Relaxed crystal structures

LiBaAu (P-6m2), relaxed in PBE:
{"group": "P-6m2", "cell": {"a": 4.676, "c": 4.659}, "sites": [["Ba", "1a", 0, 0, 0], ["Li", "1d", "1/3", "2/3", 0.5], ["Au", "1f", "2/3", "1/3", 0.5]]}

NaBaAg (P-6m2), relaxed in r2SCAN:
{"group": "P-6m2", "cell": {"a": 5.171, "c": 4.596}, "sites": [["Ba", "1a", 0, 0, 0], ["Na", "1d", "1/3", "2/3", 0.5], ["Ag", "1f", "2/3", "1/3", 0.5]]}

KBaAg (Cmcm), relaxed in PBE:
{"group": "Cmcm", "cell": {"a": 4.646, "b": 26.007, "c": 4.884}, "sites": [["Ba", "4c", 0, 0.4312, 0.25], ["K", "4c", 0, 0.1892, 0.25], ["Ag", "4c", 0, 0.0314, 0.25]]}

KBa2Au3 (P-3m1), relaxed in PBE:
{"group": "P-3m1", "cell": {"a": 5.678, "c": 6.924}, "sites": [["K", "1a", 0, 0, 0], ["Ba", "2d", "1/3", "2/3", 0.3157], ["Au", "1b", 0, 0, 0.5], ["Au", "2d", "1/3", "2/3", 0.8037]]}

CsBa2Au3 (P-3m1), relaxed in PBE:
{"group": "P-3m1", "cell": {"a": 5.731, "c": 7.253}, "sites": [["Cs", "1a", 0, 0, 0], ["Ba", "2d", "1/3", "2/3", 0.3222], ["Au", "1b", 0, 0, 0.5], ["Au", "2d", "1/3", "2/3", 0.7839]]}

NaBa2Au3 (P-3m1), relaxed in r2SCAN:
{"group": "P-3m1", "cell": {"a": 5.556, "c": 6.629}, "sites": [["Na", "1a", 0, 0, 0], ["Ba", "2d", "1/3", "2/3", 0.3091], ["Au", "1b", 0, 0, 0.5], ["Au", "2d", "1/3", "2/3", 0.8125]]}

Li2Ba3Au4 (I4/mmm), relaxed in r2SCAN:
{"group": "I4/mmm", "cell": {"a": 4.124, "c": 28.749}, "sites": [["Ba", "2a", 0, 0, 0], ["Ba", "4e", 0, 0, 0.1353], ["Au", "4e", 0, 0, 0.4304], ["Au", "4e", 0, 0, 0.3099], ["Li", "4d", 0, 0.5, 0.25]]}

NaBa2Au3 (Cmmm), relaxed in r2SCAN:
{"group": "Cmmm", "cell": {"a": 16.303, "b": 5.438, "c": 3.945}, "sites": [["Na", "2a", 0, 0, 0], ["Ba", "4g", 0.3401, 0, 0], ["Au", "2c", 0.5, 0, 0.5], ["Au", "4h", 0.1652, 0, 0.5]]}

Li2Ba3Ag2Au2 (I4/mmm), relaxed in PBE:
{"group": "I4/mmm", "cell": {"a": 4.196, "c": 29.183}, "sites": [["Ba", "2a", 0, 0, 0], ["Ba", "4e", 0, 0, 0.1321], ["Au", "4e", 0, 0, 0.43], ["Ag", "4e", 0, 0, 0.3112], ["Li", "4d", 0, 0.5, 0.25]]}

KBa2Au3 (P-3m1), relaxed in r2SCAN:
{"group": "P-3m1", "cell": {"a": 5.622, "c": 6.834}, "sites": [["K", "1a", 0, 0, 0], ["Ba", "2d", "1/3", "2/3", 0.3149], ["Au", "1b", 0, 0, 0.5], ["Au", "2d", "1/3", "2/3", 0.8061]]}
